Relaxed structures from a DFT study of an adlayer of CO on Ni-terminated δ-Ni2Si(100) (axes b < a < c)

They can include metastable forms and reference structures, such as a clean host or a free molecule. Learned potentials proposed many of the starting structures, and made any amorphous part.

A slab (CNi48OSi24), relaxed in rev-vdW-DF2 with the first 32 atoms held:
74
Lattice="10.2355 0 0 -0.551 10.2207 0 0 0 22.5" pbc="T T F"
Ni 0.311 1.679 6
Ni 7.85 4.234 6
Ni 5.154 6.789 6
Ni 2.457 9.344 6
Ni 4.737 0.949 6.646
Ni 2.041 3.504 6.646
Ni 9.58 6.059 6.646
Ni 6.883 8.614 6.646
Si 9.008 0.055 6.872
Si 6.311 2.61 6.872
Si 3.615 5.165 6.872
Si 0.918 7.72 6.872
Si 2.542 1.332 7.232
Si -0.155 3.887 7.232
Si 7.384 6.443 7.232
Si 4.687 8.998 7.232
Ni 8.507 2.226 7.459
Ni 5.81 4.782 7.459
Ni 3.114 7.337 7.459
Ni 0.417 9.892 7.459
Ni 6.777 0.401 8.104
Ni 4.081 2.956 8.104
Ni 1.384 5.511 8.104
Ni 8.923 8.067 8.104
Ni 0.762 2.154 8.508
Ni 8.3 4.709 8.508
Ni 5.604 7.264 8.508
Ni 2.907 9.819 8.508
Ni 9.268 0.329 9.154
Ni 6.571 2.884 9.154
Ni 3.874 5.439 9.154
Ni 1.178 7.994 9.154
Si 5.001 1.224 9.343
Si 2.301 3.782 9.343
Si 9.839 6.337 9.355
Si 7.146 8.889 9.355
Si 6.062 5.047 9.714
Si 8.729 2.469 9.794
Si 3.344 7.572 9.794
Si 0.651 10.139 9.788
Ni 2.796 1.6 9.923
Ni 0.071 4.131 9.931
Ni 7.622 6.694 9.937
Ni 4.919 9.236 9.931
Ni 7.203 0.822 10.531
Ni 1.781 5.959 10.531
Ni 9.34 8.507 10.535
Ni 4.601 3.505 10.625
Ni 0.351 1.714 11.042
Ni 2.49 9.386 11.042
Ni 7.766 4.263 11.07
Ni 5.187 6.707 11.07
Ni 4.707 0.923 11.567
Ni 2.017 3.472 11.567
Ni 9.535 5.999 11.582
Ni 6.825 8.567 11.582
Si 2.514 1.303 12.25
Ni 8.478 2.184 12.199
Si 6.24 2.541 12.197
Si 3.55 5.091 12.197
Ni 3.073 7.306 12.199
Ni 0.378 9.85 12.212
Si -0.18 3.851 12.264
Si 7.354 6.411 12.259
Si 0.832 7.629 12.278
Si 4.653 8.97 12.264
Si 8.37 10.184 12.278
Ni 5.795 4.766 12.677
Ni 6.721 0.365 12.887
Ni 4.016 2.888 12.921
Ni 1.351 5.453 12.887
Ni 8.873 8.014 12.886
C 5.896 4.873 14.434
O 5.961 4.942 15.582

A slab (CNi48OSi24), relaxed in rev-vdW-DF2 with the first 32 atoms held:
74
Lattice="10.2355 0 0 -0.551 10.2207 0 0 0 22.5" pbc="T T F"
Ni 0.311 1.679 6
Ni 7.85 4.234 6
Ni 5.154 6.789 6
Ni 2.457 9.344 6
Ni 4.737 0.949 6.646
Ni 2.041 3.504 6.646
Ni 9.58 6.059 6.646
Ni 6.883 8.614 6.646
Si 9.008 0.055 6.872
Si 6.311 2.61 6.872
Si 3.615 5.165 6.872
Si 0.918 7.72 6.872
Si 2.542 1.332 7.232
Si -0.155 3.887 7.232
Si 7.384 6.443 7.232
Si 4.687 8.998 7.232
Ni 8.507 2.226 7.459
Ni 5.81 4.782 7.459
Ni 3.114 7.337 7.459
Ni 0.417 9.892 7.459
Ni 6.777 0.401 8.104
Ni 4.081 2.956 8.104
Ni 1.384 5.511 8.104
Ni 8.923 8.067 8.104
Ni 0.762 2.154 8.508
Ni 8.3 4.709 8.508
Ni 5.604 7.264 8.508
Ni 2.907 9.819 8.508
Ni 9.268 0.329 9.154
Ni 6.571 2.884 9.154
Ni 3.874 5.439 9.154
Ni 1.178 7.994 9.154
Si 5.001 1.22 9.326
Si 2.297 3.781 9.325
Si 9.836 6.334 9.342
Si 7.144 8.885 9.342
Si 8.733 2.464 9.786
Si 6.029 5.012 9.796
Si 3.339 7.576 9.786
Si 0.641 10.129 9.791
Ni 2.775 1.578 9.908
Ni 0.077 4.135 9.922
Ni 7.615 6.687 9.924
Ni 4.922 9.243 9.922
Ni 7.204 0.831 10.534
Ni 1.791 5.961 10.534
Ni 9.342 8.509 10.541
Ni 4.482 3.38 10.591
Ni 0.348 1.72 11.05
Ni 7.888 4.271 11.042
Ni 5.188 6.829 11.042
Ni 2.496 9.384 11.049
Ni 4.712 0.931 11.549
Ni 2.024 3.478 11.548
Ni 9.554 6.035 11.573
Ni 6.86 8.588 11.572
Si 2.529 1.319 12.226
Ni 8.478 2.193 12.218
Si 6.244 2.539 12.22
Si -0.171 3.865 12.247
Ni 5.79 4.76 12.222
Si 3.548 5.095 12.218
Ni 3.081 7.307 12.218
Si 4.666 8.981 12.247
Ni 0.392 9.866 12.222
Si 7.368 6.426 12.256
Si 0.844 7.648 12.278
Si 8.389 10.198 12.277
Ni 6.735 0.362 12.884
Ni 1.347 5.467 12.884
Ni 8.883 8.024 12.903
Ni 4.049 2.925 13.002
C 4.024 2.906 14.769
O 4.012 2.9 15.92

A slab (C4Ni48O4Si24), relaxed in rev-vdW-DF2 with the first 32 atoms held:
80
Lattice="10.2355 0 0 -0.551 10.2207 0 0 0 22.5" pbc="T T F"
Ni 0.311 1.679 6
Ni 7.85 4.234 6
Ni 5.154 6.789 6
Ni 2.457 9.344 6
Ni 4.737 0.949 6.646
Ni 2.041 3.504 6.646
Ni 9.58 6.059 6.646
Ni 6.883 8.614 6.646
Si 9.008 0.055 6.872
Si 6.311 2.61 6.872
Si 3.615 5.165 6.872
Si 0.918 7.72 6.872
Si 2.542 1.332 7.232
Si -0.155 3.887 7.232
Si 7.384 6.443 7.232
Si 4.687 8.998 7.232
Ni 8.507 2.226 7.459
Ni 5.81 4.782 7.459
Ni 3.114 7.337 7.459
Ni 0.417 9.892 7.459
Ni 6.777 0.401 8.104
Ni 4.081 2.956 8.104
Ni 1.384 5.511 8.104
Ni 8.923 8.067 8.104
Ni 0.762 2.154 8.508
Ni 8.3 4.709 8.508
Ni 5.604 7.264 8.508
Ni 2.907 9.819 8.508
Ni 9.268 0.329 9.154
Ni 6.571 2.884 9.154
Ni 3.874 5.439 9.154
Ni 1.178 7.994 9.154
Si 4.995 1.22 9.301
Si 2.298 3.775 9.301
Si 9.837 6.331 9.301
Si 7.14 8.886 9.301
Si 8.729 2.461 9.791
Si 6.032 5.016 9.791
Si 3.335 7.571 9.791
Si 0.639 10.126 9.791
Ni 2.774 1.577 9.903
Ni 0.077 4.133 9.903
Ni 7.616 6.688 9.903
Ni 4.92 9.243 9.903
Ni 7.183 0.83 10.571
Ni 4.487 3.385 10.571
Ni 1.79 5.94 10.571
Ni 9.329 8.495 10.571
Ni 0.349 1.719 11.052
Ni 7.888 4.274 11.052
Ni 5.192 6.83 11.052
Ni 2.495 9.385 11.052
Ni 4.723 0.935 11.517
Ni 2.027 3.49 11.517
Ni 9.566 6.045 11.517
Ni 6.869 8.6 11.517
Si 2.533 1.324 12.216
Ni 8.492 2.211 12.243
Si 6.252 2.548 12.167
Si -0.163 3.879 12.216
Ni 5.795 4.766 12.243
Si 3.556 5.103 12.167
Si 7.376 6.434 12.216
Ni 3.098 7.321 12.244
Si 0.859 7.658 12.166
Si 4.679 8.989 12.216
Ni 0.402 9.876 12.243
Si 8.398 10.213 12.167
Ni 6.753 0.377 12.961
Ni 4.057 2.932 12.961
Ni 1.36 5.487 12.961
Ni 8.899 8.042 12.961
C 6.728 0.354 14.73
C 4.035 2.91 14.73
C 1.335 5.465 14.73
C 8.878 8.02 14.73
O 6.719 0.349 15.879
O 4.031 2.906 15.879
O 1.327 5.461 15.879
O 8.874 8.017 15.879

A slab (C4Ni48O4Si24), relaxed in rev-vdW-DF2 with the first 32 atoms held:
80
Lattice="10.2355 0 0 -0.551 10.2207 0 0 0 22.5" pbc="T T F"
Ni 0.311 1.679 6
Ni 7.85 4.234 6
Ni 5.154 6.789 6
Ni 2.457 9.344 6
Ni 4.737 0.949 6.646
Ni 2.041 3.504 6.646
Ni 9.58 6.059 6.646
Ni 6.883 8.614 6.646
Si 9.008 0.055 6.872
Si 6.311 2.61 6.872
Si 3.615 5.165 6.872
Si 0.918 7.72 6.872
Si 2.542 1.332 7.232
Si -0.155 3.887 7.232
Si 7.384 6.443 7.232
Si 4.687 8.998 7.232
Ni 8.507 2.226 7.459
Ni 5.81 4.782 7.459
Ni 3.114 7.337 7.459
Ni 0.417 9.892 7.459
Ni 6.777 0.401 8.104
Ni 4.081 2.956 8.104
Ni 1.384 5.511 8.104
Ni 8.923 8.067 8.104
Ni 0.762 2.154 8.508
Ni 8.3 4.709 8.508
Ni 5.604 7.264 8.508
Ni 2.907 9.819 8.508
Ni 9.268 0.329 9.154
Ni 6.571 2.884 9.154
Ni 3.874 5.439 9.154
Ni 1.178 7.994 9.154
Si 4.999 1.22 9.316
Si 2.3 3.778 9.313
Si 9.839 6.333 9.313
Si 7.14 8.89 9.315
Si 8.759 2.493 9.712
Si 6.034 5.011 9.798
Si 3.341 7.577 9.79
Si 0.634 10.128 9.799
Ni 2.769 1.572 9.908
Ni 0.083 4.139 9.915
Ni 7.611 6.683 9.908
Ni 4.937 9.262 9.913
Ni 7.289 0.942 10.601
Ni 4.473 3.381 10.57
Ni 1.784 5.934 10.571
Ni 9.325 8.482 10.572
Ni 5.185 6.835 11.044
Ni 2.5 9.38 11.044
Ni 0.237 1.711 11.076
Ni 7.886 4.163 11.074
Ni 4.718 0.931 11.535
Ni 2.007 3.456 11.527
Ni 9.532 6.023 11.526
Ni 6.865 8.596 11.534
Si 8.945 0.003 12.147
Si 6.262 2.545 12.144
Si 2.524 1.311 12.226
Si -0.181 3.859 12.219
Ni 5.784 4.765 12.219
Si 3.54 5.083 12.174
Si 7.362 6.424 12.223
Ni 3.081 7.304 12.231
Si 0.838 7.642 12.177
Si 4.666 8.976 12.233
Ni 0.401 9.865 12.22
Ni 8.496 2.217 12.677
Ni 6.723 0.345 12.891
Ni 4.067 2.919 12.967
Ni 1.342 5.468 12.954
Ni 8.883 8.05 12.967
C 8.57 2.323 14.439
C 4.024 2.941 14.735
C 1.265 5.404 14.718
C 8.876 8 14.735
O 8.615 2.392 15.587
O 3.999 2.972 15.884
O 1.212 5.361 15.866
O 8.88 7.971 15.885

A slab (C4Ni48O4Si24), relaxed in rev-vdW-DF2 with the first 32 atoms held:
80
Lattice="10.2355 0 0 -0.551 10.2207 0 0 0 22.5" pbc="T T F"
Ni 0.311 1.679 6
Ni 7.85 4.234 6
Ni 5.154 6.789 6
Ni 2.457 9.344 6
Ni 4.737 0.949 6.646
Ni 2.041 3.504 6.646
Ni 9.58 6.059 6.646
Ni 6.883 8.614 6.646
Si 9.008 0.055 6.872
Si 6.311 2.61 6.872
Si 3.615 5.165 6.872
Si 0.918 7.72 6.872
Si 2.542 1.332 7.232
Si -0.155 3.887 7.232
Si 7.384 6.443 7.232
Si 4.687 8.998 7.232
Ni 8.507 2.226 7.459
Ni 5.81 4.782 7.459
Ni 3.114 7.337 7.459
Ni 0.417 9.892 7.459
Ni 6.777 0.401 8.104
Ni 4.081 2.956 8.104
Ni 1.384 5.511 8.104
Ni 8.923 8.067 8.104
Ni 0.762 2.154 8.508
Ni 8.3 4.709 8.508
Ni 5.604 7.264 8.508
Ni 2.907 9.819 8.508
Ni 9.268 0.329 9.154
Ni 6.571 2.884 9.154
Ni 3.874 5.439 9.154
Ni 1.178 7.994 9.154
Si 4.995 1.22 9.302
Si 2.298 3.775 9.302
Si 9.837 6.33 9.301
Si 7.14 8.886 9.302
Si 8.728 2.46 9.792
Si 6.032 5.015 9.791
Si 3.336 7.571 9.791
Si 0.639 10.126 9.791
Ni 2.774 1.577 9.903
Ni 0.077 4.132 9.904
Ni 7.616 6.688 9.903
Ni 4.92 9.243 9.903
Ni 7.183 0.83 10.572
Ni 4.487 3.385 10.572
Ni 1.79 5.94 10.571
Ni 9.329 8.495 10.572
Ni 0.349 1.719 11.053
Ni 7.888 4.274 11.053
Ni 5.192 6.829 11.052
Ni 2.495 9.385 11.052
Ni 4.723 0.935 11.517
Ni 2.027 3.49 11.517
Ni 9.566 6.044 11.517
Ni 6.87 8.599 11.517
Si 2.533 1.324 12.216
Ni 8.491 2.21 12.244
Si 6.252 2.547 12.17
Si -0.163 3.879 12.217
Ni 5.795 4.765 12.244
Si 3.556 5.103 12.166
Si 7.376 6.433 12.216
Ni 3.098 7.321 12.244
Si 0.859 7.658 12.166
Si 4.679 8.989 12.214
Ni 0.401 9.876 12.244
Si 8.398 10.213 12.17
Ni 6.752 0.375 12.962
Ni 4.056 2.932 12.962
Ni 1.361 5.487 12.961
Ni 8.899 8.041 12.962
C 6.719 0.339 14.73
C 4.033 2.911 14.73
C 1.343 5.469 14.73
C 8.878 8.014 14.73
O 6.703 0.319 15.879
O 4.028 2.909 15.88
O 1.344 5.469 15.879
O 8.875 8.005 15.88

A slab (C6Ni48O6Si24), relaxed in rev-vdW-DF2 with the first 32 atoms held:
84
Lattice="10.2355 0 0 -0.551 10.2207 0 0 0 22.5" pbc="T T F"
Ni 0.311 1.679 6
Ni 7.85 4.234 6
Ni 5.154 6.789 6
Ni 2.457 9.344 6
Ni 4.737 0.949 6.646
Ni 2.041 3.504 6.646
Ni 9.58 6.059 6.646
Ni 6.883 8.614 6.646
Si 9.008 0.055 6.872
Si 6.311 2.61 6.872
Si 3.615 5.165 6.872
Si 0.918 7.72 6.872
Si 2.542 1.332 7.232
Si -0.155 3.887 7.232
Si 7.384 6.443 7.232
Si 4.687 8.998 7.232
Ni 8.507 2.226 7.459
Ni 5.81 4.782 7.459
Ni 3.114 7.337 7.459
Ni 0.417 9.892 7.459
Ni 6.777 0.401 8.104
Ni 4.081 2.956 8.104
Ni 1.384 5.511 8.104
Ni 8.923 8.067 8.104
Ni 0.762 2.154 8.508
Ni 8.3 4.709 8.508
Ni 5.604 7.264 8.508
Ni 2.907 9.819 8.508
Ni 9.268 0.329 9.154
Ni 6.571 2.884 9.154
Ni 3.874 5.439 9.154
Ni 1.178 7.994 9.154
Si 4.997 1.223 9.306
Si 2.305 3.781 9.299
Si 9.845 6.339 9.293
Si 7.145 8.893 9.299
Si 3.346 7.592 9.735
Si 0.659 10.138 9.735
Si 8.738 2.463 9.796
Si 6.034 5.025 9.796
Ni 2.772 1.574 9.896
Ni 0.096 4.152 9.893
Ni 7.635 6.707 9.893
Ni 4.916 9.24 9.895
Ni 7.161 0.826 10.564
Ni 4.485 3.363 10.564
Ni 1.878 6.019 10.671
Ni 9.403 8.588 10.671
Ni 0.333 1.612 11.075
Ni 7.884 4.27 11.055
Ni 5.086 6.807 11.075
Ni 2.394 9.278 11.079
Ni 4.677 0.885 11.514
Ni 1.999 3.467 11.502
Ni 9.562 6.04 11.496
Ni 6.848 8.57 11.502
Si 2.508 1.294 12.187
Ni 8.456 2.187 12.232
Si 6.213 2.506 12.18
Si -0.194 3.831 12.178
Ni 5.774 4.728 12.232
Si 3.536 5.084 12.164
Si 7.329 6.4 12.178
Si 0.843 7.642 12.159
Si 4.651 8.962 12.187
Si 8.38 10.193 12.164
Ni 3.093 7.32 12.632
Ni 0.401 9.87 12.632
Ni 6.73 0.335 12.951
Ni 4.017 2.905 12.951
Ni 1.289 5.416 12.995
Ni 8.832 7.966 12.995
C 3.286 7.562 14.376
C 0.633 10.077 14.376
C 6.664 0.263 14.718
C 3.948 2.837 14.718
C 1.076 5.21 14.741
C 8.638 7.743 14.741
O 3.398 7.721 15.51
O 0.785 10.197 15.51
O 6.621 0.215 15.865
O 3.903 2.792 15.866
O 0.932 5.067 15.873
O 8.502 7.591 15.873

A slab (C6Ni48O6Si24), relaxed in rev-vdW-DF2 with the first 32 atoms held:
84
Lattice="10.2355 0 0 -0.551 10.2207 0 0 0 22.5" pbc="T T F"
Ni 0.311 1.679 6
Ni 7.85 4.234 6
Ni 5.154 6.789 6
Ni 2.457 9.344 6
Ni 4.737 0.949 6.646
Ni 2.041 3.504 6.646
Ni 9.58 6.059 6.646
Ni 6.883 8.614 6.646
Si 9.008 0.055 6.872
Si 6.311 2.61 6.872
Si 3.615 5.165 6.872
Si 0.918 7.72 6.872
Si 2.542 1.332 7.232
Si -0.155 3.887 7.232
Si 7.384 6.443 7.232
Si 4.687 8.998 7.232
Ni 8.507 2.226 7.459
Ni 5.81 4.782 7.459
Ni 3.114 7.337 7.459
Ni 0.417 9.892 7.459
Ni 6.777 0.401 8.104
Ni 4.081 2.956 8.104
Ni 1.384 5.511 8.104
Ni 8.923 8.067 8.104
Ni 0.762 2.154 8.508
Ni 8.3 4.709 8.508
Ni 5.604 7.264 8.508
Ni 2.907 9.819 8.508
Ni 9.268 0.329 9.154
Ni 6.571 2.884 9.154
Ni 3.874 5.439 9.154
Ni 1.178 7.994 9.154
Si 5.002 1.224 9.305
Si 2.302 3.783 9.305
Si 9.845 6.335 9.305
Si 7.144 8.893 9.305
Si 6.06 5.045 9.724
Si 0.667 10.155 9.724
Si 8.723 2.455 9.802
Si 3.33 7.566 9.802
Ni 2.802 1.606 9.898
Ni 0.065 4.119 9.902
Ni 7.644 6.717 9.898
Ni 4.907 9.23 9.902
Ni 7.168 0.813 10.564
Ni 1.774 5.923 10.564
Ni 4.576 3.478 10.669
Ni 9.418 8.588 10.669
Ni 0.344 1.621 11.064
Ni 7.788 4.264 11.066
Ni 5.186 6.731 11.064
Ni 2.395 9.374 11.066
Ni 4.707 0.905 11.512
Ni 2 3.469 11.512
Ni 9.549 6.015 11.512
Ni 6.842 8.58 11.512
Si 2.505 1.292 12.173
Ni 8.478 2.195 12.215
Si 6.236 2.535 12.164
Si -0.184 3.855 12.22
Si 3.545 5.085 12.161
Si 7.347 6.402 12.173
Ni 3.084 7.306 12.215
Si 0.842 7.646 12.164
Si 4.658 8.966 12.22
Si 8.387 10.196 12.161
Ni 5.796 4.768 12.647
Ni 0.403 9.878 12.647
Ni 6.743 0.363 12.958
Ni 3.992 2.861 12.992
Ni 1.35 5.473 12.958
Ni 8.834 7.972 12.992
C 5.995 5.001 14.393
C 0.602 10.111 14.393
C 6.718 0.318 14.727
C 3.803 2.642 14.74
C 1.326 5.429 14.727
C 8.645 7.752 14.74
O 1.268 0.032 15.528
O 6.109 5.143 15.528
O 6.715 0.293 15.876
O 3.677 2.49 15.872
O 1.323 5.404 15.876
O 8.52 7.6 15.872

A slab (C6Ni48O6Si24), relaxed in rev-vdW-DF2 with the first 32 atoms held:
84
Lattice="10.2355 0 0 -0.551 10.2207 0 0 0 22.5" pbc="T T F"
Ni 0.311 1.679 6
Ni 7.85 4.234 6
Ni 5.154 6.789 6
Ni 2.457 9.344 6
Ni 4.737 0.949 6.646
Ni 2.041 3.504 6.646
Ni 9.58 6.059 6.646
Ni 6.883 8.614 6.646
Si 9.008 0.055 6.872
Si 6.311 2.61 6.872
Si 3.615 5.165 6.872
Si 0.918 7.72 6.872
Si 2.542 1.332 7.232
Si -0.155 3.887 7.232
Si 7.384 6.443 7.232
Si 4.687 8.998 7.232
Ni 8.507 2.226 7.459
Ni 5.81 4.782 7.459
Ni 3.114 7.337 7.459
Ni 0.417 9.892 7.459
Ni 6.777 0.401 8.104
Ni 4.081 2.956 8.104
Ni 1.384 5.511 8.104
Ni 8.923 8.067 8.104
Ni 0.762 2.154 8.508
Ni 8.3 4.709 8.508
Ni 5.604 7.264 8.508
Ni 2.907 9.819 8.508
Ni 9.268 0.329 9.154
Ni 6.571 2.884 9.154
Ni 3.874 5.439 9.154
Ni 1.178 7.994 9.154
Si 5.001 1.216 9.313
Si 2.302 3.786 9.306
Si 9.844 6.332 9.309
Si 7.136 8.889 9.321
Si 8.76 2.5 9.73
Si 6.048 5.041 9.748
Si 3.361 7.587 9.732
Si 0.657 10.137 9.795
Ni 2.796 1.594 9.911
Ni 0.098 4.153 9.924
Ni 7.611 6.689 9.907
Ni 4.928 9.246 9.915
Ni 7.246 0.883 10.513
Ni 4.524 3.479 10.643
Ni 9.329 8.468 10.551
Ni 1.864 6.029 10.671
Ni 0.248 1.705 11.103
Ni 7.801 4.178 11.098
Ni 5.099 6.746 11.069
Ni 2.509 9.289 11.063
Ni 4.725 0.904 11.541
Ni 2.001 3.466 11.511
Ni 9.528 6.004 11.517
Ni 6.824 8.59 11.552
Si 6.221 2.574 12.006
Si 8.419 10.184 12.011
Si 2.509 1.279 12.199
Si 10.002 3.827 12.223
Si 3.528 5.084 12.162
Si 7.348 6.429 12.2
Si 0.837 7.623 12.167
Si 4.676 8.98 12.235
Ni 0.406 9.838 12.214
Ni 8.431 2.158 12.527
Ni 5.786 4.781 12.589
Ni 3.099 7.319 12.624
Ni 6.792 0.434 12.941
Ni 8.883 8.031 12.946
Ni 4.006 2.868 12.984
Ni 1.288 5.405 12.993
C 7.73 1.514 14.196
C 6.011 4.968 14.336
C 3.303 7.493 14.377
C 3.812 2.684 14.738
C 1.099 5.155 14.738
C 8.909 7.995 14.716
O 7.803 1.705 15.345
O 6.153 5.1 15.47
O 3.431 7.584 15.516
O 3.673 2.556 15.872
O 0.969 4.976 15.865
O 8.94 7.961 15.864

A slab (C6Ni48O6Si24), relaxed in rev-vdW-DF2 with the first 32 atoms held:
84
Lattice="10.2355 0 0 -0.551 10.2207 0 0 0 22.5" pbc="T T F"
Ni 0.311 1.679 6
Ni 7.85 4.234 6
Ni 5.154 6.789 6
Ni 2.457 9.344 6
Ni 4.737 0.949 6.646
Ni 2.041 3.504 6.646
Ni 9.58 6.059 6.646
Ni 6.883 8.614 6.646
Si 9.008 0.055 6.872
Si 6.311 2.61 6.872
Si 3.615 5.165 6.872
Si 0.918 7.72 6.872
Si 2.542 1.332 7.232
Si -0.155 3.887 7.232
Si 7.384 6.443 7.232
Si 4.687 8.998 7.232
Ni 8.507 2.226 7.459
Ni 5.81 4.782 7.459
Ni 3.114 7.337 7.459
Ni 0.417 9.892 7.459
Ni 6.777 0.401 8.104
Ni 4.081 2.956 8.104
Ni 1.384 5.511 8.104
Ni 8.923 8.067 8.104
Ni 0.762 2.154 8.508
Ni 8.3 4.709 8.508
Ni 5.604 7.264 8.508
Ni 2.907 9.819 8.508
Ni 9.268 0.329 9.154
Ni 6.571 2.884 9.154
Ni 3.874 5.439 9.154
Ni 1.178 7.994 9.154
Si 4.996 1.231 9.323
Si 2.31 3.78 9.317
Si 9.849 6.34 9.304
Si 7.146 8.896 9.305
Si 6.064 5.06 9.721
Si 3.347 7.585 9.748
Si 0.665 10.143 9.734
Si 8.734 2.465 9.8
Ni 2.788 1.591 9.91
Ni 0.094 4.144 9.899
Ni 7.642 6.714 9.9
Ni 4.909 9.239 9.895
Ni 7.157 0.814 10.562
Ni 4.594 3.482 10.591
Ni 1.865 6.008 10.667
Ni 9.395 8.579 10.666
Ni 0.336 1.601 11.07
Ni 7.769 4.255 11.082
Ni 5.089 6.712 11.086
Ni 2.386 9.275 11.076
Ni 4.673 0.879 11.535
Ni 1.983 3.454 11.525
Ni 9.535 6.003 11.502
Ni 6.817 8.553 11.505
Si 6.214 2.516 12.149
Si 3.528 5.063 12.141
Si 0.824 7.617 12.149
Si 2.496 1.275 12.209
Ni 8.455 2.172 12.212
Si 10.018 3.818 12.188
Si 7.308 6.385 12.174
Si 4.641 8.952 12.187
Si 8.357 10.176 12.162
Ni 5.765 4.741 12.647
Ni 3.082 7.305 12.597
Ni 0.377 9.842 12.62
Ni 3.992 2.873 12.876
Ni 6.715 0.342 12.958
Ni 1.287 5.4 12.997
Ni 8.81 7.945 12.985
C 3.281 7.509 14.343
C 5.846 4.861 14.409
C 0.594 10.02 14.369
C 6.725 0.245 14.725
C 1.023 5.238 14.742
C 8.59 7.693 14.724
O 3.409 7.644 15.479
O 0.73 10.11 15.508
O 5.887 4.945 15.556
O 8.428 7.514 15.848
O 6.741 0.174 15.873
O 0.837 5.127 15.871

A slab (C8Ni48O8Si24), relaxed in rev-vdW-DF2 with the first 32 atoms held:
88
Lattice="10.2355 0 0 -0.551 10.2207 0 0 0 22.5" pbc="T T F"
Ni 0.311 1.679 6
Ni 7.85 4.234 6
Ni 5.154 6.789 6
Ni 2.457 9.344 6
Ni 4.737 0.949 6.646
Ni 2.041 3.504 6.646
Ni 9.58 6.059 6.646
Ni 6.883 8.614 6.646
Si 9.008 0.055 6.872
Si 6.311 2.61 6.872
Si 3.615 5.165 6.872
Si 0.918 7.72 6.872
Si 2.542 1.332 7.232
Si -0.155 3.887 7.232
Si 7.384 6.443 7.232
Si 4.687 8.998 7.232
Ni 8.507 2.226 7.459
Ni 5.81 4.782 7.459
Ni 3.114 7.337 7.459
Ni 0.417 9.892 7.459
Ni 6.777 0.401 8.104
Ni 4.081 2.956 8.104
Ni 1.384 5.511 8.104
Ni 8.923 8.067 8.104
Ni 0.762 2.154 8.508
Ni 8.3 4.709 8.508
Ni 5.604 7.264 8.508
Ni 2.907 9.819 8.508
Ni 9.268 0.329 9.154
Ni 6.571 2.884 9.154
Ni 3.874 5.439 9.154
Ni 1.178 7.994 9.154
Si 5.007 1.233 9.298
Si 2.31 3.788 9.298
Si 9.849 6.343 9.298
Si 7.152 8.899 9.298
Si 8.749 2.483 9.738
Si 6.052 5.038 9.738
Si 3.356 7.593 9.738
Si 0.659 10.149 9.738
Ni 2.79 1.595 9.883
Ni 0.093 4.15 9.883
Ni 7.632 6.705 9.883
Ni 4.935 9.26 9.883
Ni 7.248 0.9 10.662
Ni 4.552 3.455 10.662
Ni 1.855 6.01 10.662
Ni 9.394 8.566 10.662
Ni 0.222 1.588 11.101
Ni 7.761 4.143 11.101
Ni 5.065 6.698 11.101
Ni 2.368 9.253 11.101
Ni 4.659 0.868 11.489
Ni 1.962 3.423 11.489
Ni 9.501 5.978 11.489
Ni 6.804 8.533 11.489
Si 2.45 1.236 12.14
Si 9.989 3.791 12.141
Si 7.292 6.347 12.141
Si 4.596 8.902 12.141
Si 6.188 2.483 12.152
Si 3.491 5.038 12.152
Si 0.795 7.593 12.151
Si 8.334 10.148 12.152
Ni 8.439 2.159 12.62
Ni 5.742 4.714 12.621
Ni 3.046 7.269 12.62
Ni 0.35 9.824 12.62
Ni 6.636 0.255 12.977
Ni 3.939 2.81 12.977
Ni 1.243 5.365 12.977
Ni 8.782 7.921 12.977
C 8.62 2.377 14.37
C 5.922 4.933 14.37
C 3.226 7.489 14.369
C 0.531 10.043 14.369
C 6.397 0.036 14.719
C 3.7 2.591 14.718
C 1.004 5.147 14.718
C 8.545 7.702 14.719
O 8.726 2.513 15.507
O 6.026 5.07 15.507
O 3.33 7.627 15.507
O 0.637 10.18 15.506
O 3.531 2.442 15.846
O 0.834 4.999 15.846
O 8.377 7.553 15.846
O 5.676 10.109 15.846
